Relaxed structures from a DFT study of S on Al's site at the intrinsic stacking fault on (111) in Al (Fm-3m)

They can include metastable forms, forms that only their symmetry keeps from distorting, and reference structures, such as a clean host or a free molecule. Many lattices were held, and may come from another functional. Learned potentials proposed many of the starting structures, and made any amorphous part.

A periodic cell with the fault and a point defect at one site (131 Al and 1 S atoms), relaxed in r2SCAN:
132
Lattice="8.4618 -4.8854 0 0 9.7708 0 0 0 25.3872" pbc="T T T"
Al 5.641 -3.257 2.285
Al 1.41 -0.814 2.284
Al 4.234 -0.816 2.279
Al 7.052 -0.814 2.285
Al 0 1.628 2.284
Al 2.821 1.628 2.284
Al 5.641 1.628 2.285
Al 1.41 4.074 2.279
Al 4.231 4.071 2.285
Al 7.049 4.07 2.279
Al 0 6.514 2.285
Al 2.821 6.514 2.285
Al 2.822 -1.629 4.586
Al 5.633 -1.624 4.581
Al 1.41 0.814 4.607
Al 4.232 0.813 4.586
Al 7.051 0.814 4.585
Al 0 3.258 4.586
Al 2.82 3.258 4.586
Al 5.65 3.262 4.581
Al 8.46 3.257 4.586
Al 1.41 5.69 4.581
Al 4.231 5.7 4.585
Al 7.051 5.699 4.586
Al 7.023 -2.426 6.87
Al 0.004 0.002 6.915
Al 2.817 0.002 6.915
Al 5.631 0.009 6.896
Al 8.459 -0.013 6.896
Al 1.41 2.438 6.915
Al 7.064 2.447 6.896
Al 4.259 2.459 6.87
Al 2.823 4.873 6.896
Al 5.651 4.894 6.896
Al 1.41 7.295 6.87
Al 4.218 7.332 6.896
Al 8.371 -3.205 9.149
Al 2.911 1.681 9.149
Al 1.41 8.852 9.149
Al 5.618 -3.243 9.198
Al 4.228 -0.812 9.204
Al 7.028 -0.801 9.198
Al 5.664 1.642 9.198
Al 1.41 4.068 9.204
Al 4.254 4.084 9.198
Al 7.055 4.073 9.204
Al 0 6.487 9.198
Al 2.82 6.487 9.198
S 1.41 0.814 10.84
Al 5.619 -1.616 11.524
Al 8.419 -1.603 11.527
Al 4.274 0.838 11.527
Al 7.051 0.814 11.512
Al 8.461 3.208 11.527
Al 2.863 3.282 11.527
Al 5.663 3.269 11.524
Al 1.41 5.675 11.524
Al 4.231 5.7 11.512
Al 7.008 5.724 11.527
Al 2.822 8.093 11.527
Al 8.454 -3.253 13.82
Al 4.212 -0.803 13.825
Al 2.828 1.633 13.82
Al 1.41 4.049 13.825
Al 7.071 4.082 13.825
Al 1.41 8.948 13.82
Al 5.62 -3.239 13.852
Al 7.025 -0.805 13.852
Al 5.662 1.647 13.852
Al 4.257 4.08 13.852
Al 0.005 6.487 13.852
Al 2.815 6.487 13.852
Al 7.053 -4.072 16.142
Al 2.82 -1.627 16.142
Al 4.229 0.814 16.142
Al 0.001 3.256 16.142
Al 2.819 3.256 16.142
Al 0.001 8.144 16.142
Al 5.636 -1.625 16.158
Al 1.41 0.814 16.154
Al 7.051 0.814 16.163
Al 5.647 3.26 16.158
Al 1.41 5.693 16.158
Al 4.231 5.7 16.163
Al 7.052 -2.443 18.448
Al 4.231 2.443 18.448
Al 1.41 7.328 18.448
Al 4.234 -2.444 18.459
Al 2.824 -0.002 18.45
Al 5.644 -0.002 18.459
Al 1.41 2.447 18.45
Al 7.049 2.441 18.459
Al 0 4.888 18.459
Al 2.82 4.888 18.459
Al 5.639 4.884 18.459
Al 8.458 4.883 18.45
Al 5.64 -3.255 20.761
Al 8.461 -3.256 20.76
Al 4.233 -0.815 20.761
Al 7.049 -0.814 20.761
Al 2.822 1.629 20.76
Al 5.643 1.63 20.761
Al 1.41 4.074 20.761
Al 4.233 4.072 20.761
Al 7.049 4.07 20.761
Al 0.001 6.512 20.761
Al 2.82 6.512 20.761
Al 1.41 8.955 20.76
Al 7.051 -4.072 23.066
Al 2.821 -1.629 23.066
Al 5.642 -1.629 23.064
Al 1.41 0.814 23.061
Al 4.231 0.814 23.066
Al 7.051 0.814 23.063
Al 0 3.258 23.066
Al 2.82 3.258 23.066
Al 5.641 3.257 23.064
Al 1.41 5.7 23.064
Al 4.231 5.7 23.063
Al -0.001 8.142 23.066
Al 4.232 -2.444 25.368
Al 7.052 -2.443 25.368
Al 2.822 -0.001 25.365
Al 5.642 0 25.368
Al 1.41 2.444 25.365
Al 4.231 2.443 25.368
Al 7.051 2.442 25.368
Al 0 4.887 25.368
Al 2.821 4.887 25.368
Al 5.64 4.885 25.368
Al 8.46 4.885 25.365
Al 1.41 7.328 25.368

A periodic cell with the fault and a point defect at one site (131 Al and 1 S atoms), relaxed in r2SCAN:
132
Lattice="8.4618 -4.8854 0 0 9.7708 0 0 0 25.3872" pbc="T T T"
Al 5.641 -3.257 2.282
Al 8.46 -3.259 2.283
Al 4.233 -0.815 2.283
Al 7.043 -0.81 2.278
Al 2.821 1.628 2.302
Al 5.643 1.626 2.283
Al 1.411 4.074 2.283
Al 4.23 4.074 2.283
Al 7.06 4.076 2.278
Al 0 6.514 2.282
Al 2.821 6.505 2.278
Al 1.408 8.956 2.283
Al 7.059 -4.064 4.591
Al 5.632 -1.626 4.591
Al 8.438 -1.615 4.568
Al 1.414 0.817 4.607
Al 4.227 0.817 4.607
Al 7.044 0.821 4.591
Al 2.821 3.252 4.607
Al 5.665 3.271 4.568
Al 1.408 5.69 4.591
Al 4.233 5.69 4.591
Al 0.01 8.145 4.591
Al 2.821 8.115 4.568
Al 2.821 -0.091 6.845
Al 1.331 2.488 6.845
Al 4.31 2.488 6.845
Al 7.038 -2.436 6.902
Al 0 0 6.9
Al 5.641 0 6.9
Al 8.45 0.008 6.902
Al 7.065 2.449 6.902
Al 2.821 4.886 6.9
Al 5.653 4.894 6.902
Al 1.409 7.313 6.902
Al 4.232 7.313 6.902
S 2.821 1.628 8.554
Al 5.641 -3.257 9.199
Al 8.425 -3.281 9.213
Al 4.27 -0.834 9.213
Al 7.068 -0.824 9.207
Al 5.678 1.605 9.213
Al 1.412 4.115 9.213
Al 4.229 4.115 9.213
Al 7.035 4.062 9.207
Al 0 6.514 9.199
Al 2.821 6.532 9.207
Al 1.371 8.936 9.213
Al 2.821 -1.605 11.496
Al 5.663 -1.636 11.522
Al 1.407 0.812 11.5
Al 4.235 0.812 11.5
Al 7.069 0.799 11.522
Al 0.02 3.245 11.496
Al 5.621 3.245 11.496
Al 8.44 3.249 11.522
Al 2.821 3.261 11.5
Al 1.415 5.722 11.522
Al 4.226 5.722 11.522
Al 7.034 5.684 11.522
Al 5.641 -3.257 13.846
Al 1.409 -0.812 13.825
Al 4.232 -0.812 13.825
Al 7.057 -0.818 13.842
Al 0.001 1.626 13.825
Al 2.821 1.628 13.845
Al 5.64 1.626 13.825
Al 1.413 4.071 13.825
Al 4.228 4.071 13.825
Al 7.046 4.068 13.842
Al 0 6.514 13.846
Al 2.821 6.521 13.842
Al 2.821 -1.627 16.146
Al 1.406 0.812 16.149
Al 4.235 0.812 16.149
Al 0.002 3.256 16.146
Al 2.821 3.262 16.149
Al 5.64 3.256 16.146
Al 5.644 -1.63 16.156
Al 7.054 0.812 16.156
Al 8.459 3.256 16.156
Al 1.411 5.703 16.156
Al 4.23 5.703 16.156
Al 7.049 5.697 16.156
Al 7.05 -2.441 18.451
Al 2.821 -0.001 18.451
Al 5.643 -0.001 18.453
Al 8.459 0 18.451
Al 1.409 2.443 18.451
Al 4.232 2.443 18.451
Al 7.053 2.445 18.451
Al 2.821 4.888 18.453
Al 5.644 4.886 18.451
Al 8.46 4.884 18.453
Al 1.411 7.326 18.451
Al 4.23 7.326 18.451
Al 5.641 -3.257 20.76
Al 1.409 -0.815 20.763
Al 4.232 -0.815 20.763
Al 7.052 -0.815 20.759
Al -0.001 1.628 20.763
Al 2.821 1.628 20.758
Al 5.642 1.628 20.763
Al 1.41 4.072 20.763
Al 4.231 4.072 20.763
Al 7.051 4.071 20.759
Al 0 6.514 20.76
Al 2.821 6.515 20.759
Al 2.821 -1.628 23.062
Al 5.642 -1.629 23.063
Al 1.409 0.814 23.059
Al 4.232 0.814 23.059
Al 7.053 0.814 23.063
Al 0.001 3.257 23.062
Al 2.821 3.258 23.059
Al 5.641 3.257 23.062
Al 8.461 3.256 23.063
Al 1.41 5.701 23.063
Al 4.231 5.701 23.063
Al 7.05 5.699 23.063
Al 4.231 -2.442 25.37
Al 7.052 -2.443 25.37
Al 2.821 -0.001 25.366
Al 5.644 -0.002 25.363
Al 1.41 2.443 25.366
Al 4.232 2.443 25.366
Al 7.051 2.442 25.37
Al 0.001 4.885 25.37
Al 2.821 4.888 25.363
Al 5.641 4.885 25.37
Al 8.459 4.884 25.363
Al 1.41 7.329 25.37

A periodic cell with the fault and a point defect at one site (131 Al and 1 S atoms), relaxed in r2SCAN:
132
Lattice="8.4618 -4.8854 0 0 9.7708 0 0 0 25.3872" pbc="T T T"
Al 5.647 -3.26 2.286
Al 1.412 -0.815 2.265
Al 4.229 -0.819 2.273
Al 7.056 -0.814 2.273
Al 0 1.631 2.265
Al 2.815 1.625 2.286
Al 5.638 1.632 2.273
Al 1.406 4.072 2.273
Al 4.233 4.067 2.273
Al 7.049 4.07 2.265
Al 0 6.521 2.286
Al 2.824 6.518 2.273
Al 7.056 -4.074 4.58
Al 2.803 -1.618 4.592
Al 5.629 -1.621 4.572
Al 1.406 0.812 4.58
Al 4.243 0.821 4.572
Al 7.051 0.8 4.572
Al 0 3.236 4.592
Al 2.832 3.264 4.572
Al 5.659 3.267 4.592
Al 1.411 5.686 4.572
Al 4.219 5.706 4.572
Al 0 8.148 4.58
Al 4.217 -2.434 6.883
Al 7.018 -2.425 6.873
Al 2.853 0.02 6.873
Al 5.641 0 6.882
Al 7.052 2.405 6.873
Al 1.444 2.461 6.873
Al 4.245 2.451 6.883
Al 0 4.869 6.883
Al 2.821 4.885 6.882
Al 5.609 4.905 6.873
Al 1.409 7.29 6.873
S 0 0 7.509
Al 5.64 -3.256 9.188
Al 1.485 -0.857 9.235
Al 4.245 -0.82 9.183
Al 7.049 -0.799 9.183
Al 2.822 1.629 9.188
Al 5.629 1.619 9.183
Al 0 1.714 9.235
Al 6.977 4.028 9.235
Al 1.413 4.086 9.183
Al 4.217 4.066 9.183
Al 0 6.512 9.188
Al 2.832 6.504 9.183
Al 7.054 -4.073 11.486
Al 2.843 -1.642 11.519
Al 5.65 -1.63 11.501
Al 1.408 0.813 11.486
Al 4.225 0.808 11.501
Al 7.049 0.823 11.501
Al 5.618 3.244 11.519
Al 0 3.283 11.519
Al 2.812 3.255 11.501
Al 1.413 5.708 11.501
Al 4.237 5.693 11.501
Al 0 8.145 11.486
Al 5.641 -3.257 13.83
Al 1.41 -0.814 13.826
Al 4.234 -0.812 13.831
Al 7.048 -0.813 13.831
Al 0 1.628 13.826
Al 2.821 1.629 13.83
Al 5.641 1.625 13.831
Al 1.413 4.073 13.831
Al 4.228 4.073 13.831
Al 7.052 4.071 13.826
Al 0 6.514 13.83
Al 2.82 6.51 13.831
Al 7.051 -4.071 16.142
Al 2.821 -1.629 16.142
Al 5.641 -1.628 16.145
Al 1.411 0.815 16.142
Al 4.232 0.814 16.145
Al 7.051 0.813 16.145
Al 0 3.258 16.142
Al 2.821 3.258 16.145
Al 5.641 3.257 16.142
Al 1.411 5.699 16.145
Al 4.23 5.7 16.145
Al 0 8.142 16.142
Al 4.23 -2.442 18.443
Al 7.051 -2.441 18.44
Al 0 0 18.442
Al 2.822 0 18.44
Al 5.641 0 18.446
Al 1.411 2.444 18.44
Al 4.232 2.443 18.443
Al 7.051 2.441 18.44
Al 0 4.884 18.443
Al 2.821 4.885 18.446
Al 5.64 4.885 18.44
Al 1.411 7.327 18.44
Al 5.64 -3.257 20.749
Al 1.414 -0.816 20.747
Al 4.231 -0.816 20.748
Al 7.053 -0.813 20.748
Al 0 1.633 20.747
Al 2.821 1.629 20.749
Al 5.639 1.629 20.748
Al 1.409 4.072 20.748
Al 4.231 4.069 20.748
Al 7.048 4.069 20.747
Al 0 6.513 20.749
Al 2.822 6.515 20.748
Al 5.641 -1.628 23.05
Al 4.231 0.814 23.05
Al 7.052 0.814 23.05
Al 2.821 3.257 23.05
Al 1.41 5.699 23.05
Al 4.231 5.7 23.05
Al 7.052 -4.072 23.051
Al 2.823 -1.63 23.054
Al 1.41 0.814 23.051
Al 0 3.26 23.054
Al 5.639 3.255 23.054
Al 0 8.143 23.051
Al 4.233 -2.444 25.356
Al 7.049 -2.442 25.356
Al 0 0 25.35
Al 2.823 0.002 25.356
Al 5.641 0 25.361
Al 1.413 2.444 25.356
Al 4.229 2.442 25.356
Al 7.052 2.44 25.356
Al 0 4.887 25.356
Al 2.821 4.885 25.361
Al 5.639 4.887 25.356
Al 1.41 7.325 25.356

A periodic cell with the fault and a point defect at one site (131 Al and 1 S atoms), relaxed in r2SCAN:
132
Lattice="8.4618 -4.8854 0 0 9.7708 0 0 0 25.3872" pbc="T T T"
Al 5.641 -3.257 2.281
Al 8.444 -3.257 2.28
Al 4.24 -0.829 2.28
Al 7.052 -0.815 2.281
S 2.821 1.628 2.28
Al 5.658 1.628 2.28
Al 1.402 4.086 2.28
Al 4.239 4.086 2.28
Al 7.051 4.071 2.281
Al 0 6.514 2.281
Al 2.821 6.514 2.281
Al 1.401 8.942 2.28
Al 2.821 -1.609 4.57
Al 5.653 -1.633 4.579
Al 1.4 0.808 4.593
Al 4.242 0.808 4.593
Al 7.061 0.807 4.579
Al 0.017 3.247 4.57
Al 5.624 3.247 4.57
Al 2.821 3.269 4.593
Al 8.45 3.252 4.579
Al 1.412 5.712 4.579
Al 4.229 5.712 4.579
Al 7.042 5.692 4.579
Al 4.229 -2.44 6.886
Al 7.054 -2.443 6.886
Al 0 0 6.877
Al 2.821 0.002 6.897
Al 5.641 0 6.877
Al 1.412 2.442 6.897
Al 4.229 2.442 6.897
Al 7.049 2.443 6.886
Al 0.002 4.883 6.886
Al 2.821 4.886 6.877
Al 5.64 4.883 6.886
Al 1.412 7.331 6.886
Al 5.641 -3.257 9.189
Al 8.459 -3.257 9.191
Al 4.233 -0.816 9.191
Al 7.054 -0.815 9.193
Al 2.821 1.628 9.197
Al 5.644 1.628 9.191
Al 1.409 4.074 9.191
Al 4.232 4.074 9.191
Al 7.049 4.07 9.193
Al 0 6.514 9.189
Al 2.821 6.516 9.193
Al 1.409 8.954 9.191
Al 5.644 -1.629 11.506
Al 8.459 -1.627 11.503
Al 1.409 0.814 11.505
Al 4.232 0.814 11.505
Al 7.053 0.813 11.506
Al 2.821 3.258 11.505
Al 5.644 3.259 11.503
Al 8.459 3.256 11.506
Al 1.411 5.702 11.506
Al 4.23 5.702 11.506
Al 7.05 5.698 11.506
Al 2.821 8.139 11.503
Al 5.641 -3.257 13.833
Al 1.411 -0.814 13.833
Al 4.231 -0.814 13.833
Al 7.051 -0.814 13.832
Al 0 1.629 13.833
Al 2.821 1.628 13.829
Al 5.641 1.629 13.833
Al 1.41 4.071 13.833
Al 4.231 4.071 13.833
Al 7.052 4.071 13.832
Al 0 6.514 13.833
Al 2.821 6.514 13.832
Al 5.643 -1.63 16.145
Al 8.461 -1.628 16.145
Al 1.409 0.814 16.144
Al 4.232 0.814 16.144
Al 7.054 0.814 16.145
Al 2.821 3.258 16.144
Al 5.642 3.258 16.145
Al 8.46 3.255 16.145
Al 1.41 5.702 16.145
Al 4.232 5.702 16.145
Al 7.049 5.699 16.145
Al 2.821 8.141 16.145
Al 4.231 -2.443 18.447
Al 7.051 -2.443 18.447
Al 2.821 -0.002 18.447
Al 5.644 -0.002 18.449
Al 1.409 2.443 18.447
Al 4.232 2.443 18.447
Al 7.052 2.443 18.447
Al 0 4.886 18.447
Al 2.821 4.889 18.449
Al 5.641 4.886 18.447
Al 8.459 4.884 18.449
Al 1.41 7.328 18.447
Al 2.821 1.628 20.749
Al 5.641 -3.257 20.76
Al 8.459 -3.255 20.755
Al 4.231 -0.817 20.755
Al 7.051 -0.814 20.753
Al 5.644 1.63 20.755
Al 1.408 4.072 20.755
Al 4.233 4.072 20.755
Al 7.052 4.072 20.753
Al 0 6.514 20.76
Al 2.821 6.513 20.753
Al 1.41 8.954 20.755
Al 7.055 -4.071 23.063
Al 5.639 -1.625 23.063
Al 8.461 -1.628 23.071
Al 1.413 0.816 23.052
Al 4.229 0.816 23.052
Al 7.048 0.814 23.063
Al 2.821 3.254 23.052
Al 5.642 3.257 23.071
Al 1.412 5.696 23.063
Al 4.229 5.696 23.063
Al 0.002 8.145 23.063
Al 2.821 8.141 23.071
Al 7.041 -2.435 25.367
Al 0.017 0.01 25.376
Al 2.821 -0.013 25.354
Al 5.624 0.01 25.376
Al 8.45 0.005 25.367
Al 1.399 2.449 25.354
Al 4.242 2.449 25.354
Al 7.061 2.45 25.367
Al 2.821 4.865 25.376
Al 5.653 4.89 25.367
Al 1.412 7.316 25.367
Al 4.23 7.316 25.367

A periodic cell with the fault and a point defect at one site (131 Al and 1 S atoms), relaxed in r2SCAN:
132
Lattice="8.4618 -4.8854 0 0 9.7708 0 0 0 25.3872" pbc="T T T"
Al 5.659 -3.267 2.267
Al 1.422 -0.821 2.289
Al 4.241 -0.821 2.277
Al 7.053 -0.802 2.277
Al 0 1.642 2.289
Al 2.803 1.618 2.267
Al 5.63 1.623 2.277
Al 1.409 4.083 2.277
Al 4.221 4.064 2.277
Al 7.04 4.065 2.289
Al 0 6.534 2.267
Al 2.832 6.509 2.277
Al 7.054 -4.072 4.589
Al 2.82 -1.628 4.57
Al 5.643 -1.631 4.578
Al 1.408 0.813 4.589
Al 4.227 0.814 4.578
Al 7.053 0.818 4.578
Al 0 3.257 4.57
Al 2.818 3.254 4.578
Al 5.641 3.257 4.57
Al 1.409 5.703 4.578
Al 4.235 5.699 4.578
Al 0 8.145 4.589
Al 4.233 -2.444 6.893
Al 7.052 -2.441 6.89
Al 0 0 6.897
Al 2.822 -0.001 6.89
Al 5.641 0 6.887
Al 1.41 2.444 6.89
Al 4.229 2.442 6.893
Al 7.05 2.442 6.89
Al 0 4.887 6.893
Al 2.821 4.885 6.887
Al 5.64 4.884 6.89
Al 1.412 7.327 6.89
Al 5.639 -3.256 9.19
Al 1.411 -0.815 9.192
Al 4.231 -0.815 9.192
Al 7.052 -0.814 9.192
Al 0 1.63 9.192
Al 2.822 1.63 9.19
Al 5.641 1.628 9.192
Al 1.41 4.072 9.192
Al 4.23 4.071 9.192
Al 7.05 4.071 9.192
Al 0 6.512 9.19
Al 2.821 6.514 9.192
Al 7.051 -4.071 11.507
Al 2.821 -1.629 11.507
Al 5.64 -1.627 11.507
Al 1.411 0.815 11.507
Al 4.232 0.815 11.507
Al 7.051 0.813 11.507
Al 0 3.257 11.507
Al 2.822 3.258 11.507
Al 5.641 3.257 11.507
Al 1.411 5.698 11.507
Al 4.229 5.7 11.507
Al 0 8.142 11.507
Al 5.641 -3.257 13.831
Al 1.411 -0.815 13.831
Al 4.232 -0.815 13.831
Al 7.051 -0.813 13.831
Al 0 1.629 13.831
Al 2.821 1.629 13.831
Al 5.64 1.627 13.831
Al 1.411 4.073 13.831
Al 4.229 4.071 13.831
Al 7.051 4.071 13.831
Al 0 6.514 13.831
Al 2.822 6.513 13.831
Al 7.05 -4.071 16.146
Al 2.822 -1.63 16.148
Al 5.641 -1.628 16.146
Al 1.411 0.815 16.146
Al 4.231 0.815 16.146
Al 7.052 0.814 16.146
Al 0 3.259 16.148
Al 2.821 3.257 16.146
Al 5.639 3.256 16.148
Al 1.41 5.699 16.146
Al 4.23 5.7 16.146
Al 0 8.141 16.146
Al 4.229 -2.442 18.445
Al 7.05 -2.442 18.448
Al 0 0 18.441
Al 2.822 0.001 18.448
Al 1.412 2.443 18.448
Al 4.233 2.444 18.445
Al 7.052 2.441 18.448
Al 0 4.883 18.445
Al 5.64 4.886 18.448
Al 1.41 7.326 18.448
Al 5.641 0 18.451
Al 2.821 4.885 18.451
Al 1.408 -0.813 20.749
Al 0 1.626 20.749
Al 7.054 4.072 20.749
Al 5.641 -3.257 20.768
Al 4.227 -0.814 20.76
Al 7.053 -0.818 20.76
Al 2.82 1.628 20.768
Al 5.643 1.631 20.76
Al 1.409 4.068 20.76
Al 4.235 4.072 20.76
Al 0 6.514 20.768
Al 2.818 6.517 20.76
Al 7.04 -4.065 23.049
Al 1.422 0.821 23.049
Al 0 8.129 23.049
Al 2.803 -1.618 23.071
Al 5.63 -1.623 23.061
Al 4.241 0.821 23.061
Al 7.053 0.802 23.061
Al 0 3.237 23.071
Al 2.832 3.262 23.061
Al 5.659 3.267 23.071
Al 1.409 5.687 23.061
Al 4.221 5.707 23.061
Al 4.231 -2.443 25.363
Al 7.044 -2.43 25.363
S 0 0 25.363
Al 2.836 0 25.363
Al 5.641 0 25.363
Al 4.231 2.443 25.363
Al 7.044 2.43 25.363
Al 1.418 2.456 25.363
Al 0 4.885 25.363
Al 2.821 4.885 25.363
Al 5.626 4.885 25.363
Al 1.418 7.315 25.363

A periodic cell with the fault and a point defect at one site (131 Al and 1 S atoms), relaxed in r2SCAN:
132
Lattice="8.4618 -4.8854 0 0 9.7708 0 0 0 25.3872" pbc="T T T"
Al 5.644 -3.255 2.273
Al 4.236 -0.816 2.275
Al 7.053 -0.812 2.272
Al -0.001 1.631 2.275
Al 2.825 1.63 2.271
Al 5.647 1.631 2.273
Al 1.412 4.076 2.275
Al 4.237 4.074 2.273
Al 7.054 4.072 2.275
Al 0.003 6.514 2.273
Al 2.824 6.512 2.272
Al 1.413 8.953 2.275
Al 7.05 -4.071 4.58
Al 5.643 -1.624 4.576
Al 8.459 -1.625 4.574
Al 1.41 0.813 4.565
Al 4.236 0.813 4.568
Al 7.058 0.818 4.58
Al 2.823 3.26 4.568
Al 5.647 3.259 4.573
Al 1.416 5.698 4.576
Al 4.238 5.702 4.58
Al 0 8.139 4.58
Al 2.823 8.137 4.574
Al 4.237 -2.439 6.889
Al 7.059 -2.435 6.887
Al 2.827 -0.001 6.859
Al 5.646 0.001 6.888
Al 1.413 2.447 6.859
Al 4.243 2.449 6.866
Al 7.058 2.448 6.886
Al 0.007 4.887 6.889
Al 2.825 4.887 6.888
Al 5.65 4.887 6.886
Al 8.46 4.884 6.875
Al 1.421 7.329 6.887
Al 2.835 1.636 9.125
Al 8.448 -3.252 9.169
Al 5.648 -3.248 9.183
Al 4.233 -0.816 9.189
Al 7.044 -0.797 9.185
Al 5.651 1.639 9.19
Al 1.411 4.072 9.189
Al 4.246 4.073 9.19
Al 7.064 4.078 9.201
Al 0.012 6.514 9.183
Al 2.833 6.497 9.185
Al 1.409 8.941 9.169
Al 7.104 -4.052 11.504
Al 5.664 -1.626 11.508
Al 8.446 -1.622 11.508
Al 4.452 0.773 11.508
Al 7.151 0.838 11.506
S 2.165 1.249 11.508
Al 5.679 3.278 11.502
Al 2.896 3.468 11.508
Al 1.425 5.716 11.508
Al 4.302 5.772 11.506
Al 2.819 8.124 11.508
Al 0.044 8.177 11.504
Al 5.644 -3.241 13.845
Al 8.442 -3.241 13.843
Al 4.223 -0.82 13.842
Al 7.035 -0.797 13.846
Al 5.654 1.639 13.835
Al 1.402 4.066 13.842
Al 4.247 4.076 13.835
Al 7.067 4.079 13.815
Al 0.016 6.507 13.845
Al 2.828 6.49 13.846
Al 1.415 8.93 13.843
Al 2.83 1.633 13.899
Al 5.642 3.257 16.141
Al 8.457 3.257 16.141
Al 7.05 5.694 16.141
Al 5.637 -1.624 16.16
Al 8.452 -1.625 16.151
Al 1.409 0.812 16.159
Al 4.237 0.811 16.174
Al 7.051 0.817 16.154
Al 2.822 3.263 16.174
Al 1.413 5.692 16.16
Al 4.234 5.697 16.154
Al 2.819 8.131 16.151
Al 7.051 -2.444 18.448
Al 1.41 7.327 18.448
Al 4.234 -2.444 18.454
Al 2.822 -0.003 18.459
Al 5.648 -0.003 18.46
Al 1.409 2.444 18.459
Al 4.239 2.446 18.458
Al 7.051 2.442 18.454
Al 0.001 4.887 18.454
Al 2.822 4.891 18.46
Al 5.641 4.884 18.454
Al 8.457 4.882 18.453
Al 5.642 -3.258 20.758
Al 4.238 -0.815 20.758
Al 7.055 -0.816 20.763
Al 0 1.628 20.759
Al 2.826 1.631 20.758
Al 5.648 1.629 20.76
Al 1.414 4.076 20.758
Al 4.235 4.076 20.76
Al 7.05 4.069 20.762
Al 0.001 6.514 20.758
Al 2.822 6.517 20.763
Al 1.411 8.955 20.759
Al 5.644 -1.628 23.059
Al 1.411 0.814 23.056
Al 4.234 0.812 23.059
Al 7.055 0.813 23.06
Al 0 3.256 23.061
Al 2.821 3.26 23.059
Al 5.645 3.258 23.061
Al 8.46 3.257 23.059
Al 1.413 5.7 23.059
Al 4.232 5.702 23.06
Al 7.051 5.697 23.059
Al 2.821 8.141 23.061
Al 4.234 -2.444 25.361
Al 7.053 -2.44 25.359
Al 2.824 -0.001 25.361
Al 5.645 -0.003 25.36
Al 1.412 2.444 25.361
Al 4.236 2.445 25.36
Al 7.054 2.444 25.36
Al 0.001 4.887 25.361
Al 2.821 4.888 25.36
Al 5.644 4.885 25.36
Al 8.46 4.884 25.358
Al 1.414 7.326 25.359

A periodic cell with the fault and a point defect at one site (131 Al and 1 S atoms), relaxed in r2SCAN:
132
Lattice="8.4618 -4.8854 0 0 9.7708 0 0 0 25.3872" pbc="T T T"
Al 5.65 -3.25 2.278
Al 1.418 -0.815 2.273
Al 4.242 -0.814 2.278
Al 7.058 -0.808 2.269
Al 0.006 1.63 2.271
Al 2.831 1.631 2.265
Al 5.654 1.632 2.277
Al 1.419 4.076 2.267
Al 4.244 4.077 2.27
Al 7.061 4.08 2.271
Al 0.005 6.521 2.276
Al 2.829 6.516 2.274
Al 7.07 -4.061 4.587
Al 2.828 -1.618 4.587
Al 5.653 -1.62 4.586
Al 1.42 0.817 4.562
Al 4.242 0.817 4.568
Al 7.055 0.824 4.579
Al 0.003 3.267 4.568
Al 2.831 3.263 4.564
Al 5.652 3.269 4.581
Al 1.42 5.71 4.577
Al 4.241 5.71 4.582
Al 0.006 8.156 4.586
Al 1.421 2.463 6.829
Al 4.245 -2.436 6.888
Al 7.077 -2.427 6.9
Al 0.031 0.032 6.912
Al 2.833 -0.013 6.88
Al 5.644 0.017 6.901
Al 4.255 2.458 6.854
Al 7.059 2.464 6.882
Al 0.002 4.896 6.884
Al 2.828 4.916 6.873
Al 5.668 4.906 6.888
Al 1.409 7.333 6.888
S 2.546 2.25 9.142
Al 8.426 -3.274 9.233
Al 5.633 -3.222 9.19
Al 1.419 -0.802 9.195
Al 4.213 -0.779 9.189
Al 7.045 -0.812 9.192
Al 5.642 1.619 9.193
Al 8.421 1.708 9.19
Al 4.274 4.117 9.157
Al 7.042 4.091 9.193
Al 1.307 4.244 9.19
Al 2.824 6.522 9.188
Al 5.636 -1.642 11.51
Al 8.442 -1.639 11.52
Al 1.382 0.785 11.533
Al 4.231 0.794 11.496
Al 7.051 0.8 11.511
Al 5.602 3.236 11.49
Al 8.43 3.249 11.519
Al 1.396 5.697 11.509
Al 4.212 5.68 11.494
Al 7.012 5.676 11.517
Al 2.807 8.138 11.491
Al 2.801 3.24 11.566
Al 8.443 -3.274 13.844
Al 4.219 -0.828 13.818
Al 7.045 -0.831 13.841
Al 2.808 1.613 13.844
Al 5.633 1.611 13.823
Al 8.451 1.615 13.837
Al 4.226 4.06 13.843
Al 7.031 4.052 13.841
Al 2.811 6.498 13.824
Al 5.627 6.5 13.835
Al 1.402 8.935 13.828
Al 1.395 4.06 13.854
Al 5.635 -1.642 16.149
Al 4.231 0.8 16.149
Al 5.64 3.243 16.147
Al 8.455 3.243 16.149
Al 4.226 5.691 16.148
Al 2.817 8.13 16.142
Al 8.452 -1.64 16.155
Al 1.403 0.8 16.155
Al 7.047 0.8 16.151
Al 2.816 3.247 16.158
Al 1.406 5.692 16.15
Al 7.043 5.685 16.151
Al 7.044 -2.454 18.448
Al 2.82 -0.013 18.447
Al 5.643 -0.011 18.449
Al 8.457 -0.007 18.449
Al 1.406 2.433 18.45
Al 4.231 2.432 18.449
Al 7.054 2.432 18.447
Al 2.818 4.88 18.447
Al 5.642 4.875 18.449
Al 8.457 4.875 18.447
Al 1.41 7.319 18.449
Al 4.23 7.318 18.448
Al 4.235 -0.823 20.755
Al 7.054 -0.82 20.755
Al 0.001 1.617 20.754
Al 2.823 1.619 20.752
Al 5.646 1.618 20.755
Al 1.413 4.063 20.755
Al 4.235 4.062 20.756
Al 7.053 4.064 20.754
Al 0.002 6.507 20.755
Al 2.822 6.507 20.755
Al 5.643 6.506 20.755
Al 1.413 8.948 20.754
Al 5.646 -1.631 23.056
Al 1.413 0.81 23.053
Al 4.239 0.81 23.052
Al 7.057 0.81 23.055
Al 0.003 3.257 23.055
Al 2.826 3.254 23.056
Al 5.647 3.256 23.054
Al 1.416 5.699 23.054
Al 4.236 5.699 23.055
Al 7.054 5.695 23.054
Al 0.004 8.138 23.055
Al 2.825 8.139 23.053
Al 4.238 -2.442 25.358
Al 7.055 -2.441 25.358
Al 0.003 -0.002 25.358
Al 2.827 -0.004 25.359
Al 5.649 0.001 25.359
Al 1.415 2.442 25.355
Al 4.239 2.443 25.356
Al 7.059 2.444 25.358
Al 0.006 4.886 25.358
Al 2.827 4.89 25.358
Al 5.648 4.886 25.357
Al 1.416 7.329 25.358
